Relaxed point defects in WCoB (Pnma)

Each is one defect in a periodic cell, named by the atoms that it adds and removes. Nearby atoms may have rearranged, and its site needn't be the most stable one. Unless it was free, the lattice is the bulk crystal's, which may come from another functional.

One interstitial H atom (B8Co8HW8), relaxed in r2SCAN with the lattice free:
25
Lattice="0 6.4703 0 5.7168 -9.7055 -0.0123 0.0143 9.7055 -6.6001" pbc="T T T"
Co 0.802 10.524 -6.202
Co 0.803 13.759 -6.208
B 4.385 7.288 -5.755
B 4.343 4.053 -5.66
W 2.677 5.679 -5.443
W 2.677 8.898 -5.443
W 5.543 -0.796 -4.446
W 5.543 2.432 -4.446
B 1.542 4.053 -4.132
B 1.53 7.288 -4.117
Co 3.655 0.818 -3.68
Co 3.647 4.053 -3.665
Co 2.026 2.433 -2.912
Co 2.026 5.674 -2.912
B 4.139 -0.806 -2.484
B 4.139 2.442 -2.484
W 0.161 4.053 -2.191
W 0.137 7.288 -2.142
W 2.967 0.818 -1.15
W 2.984 -2.417 -1.144
B 1.292 -0.793 -0.826
B 1.292 2.429 -0.826
H 4.936 -5.652 -0.53
Co 4.866 -7.294 -0.385
Co 4.866 -4.01 -0.385
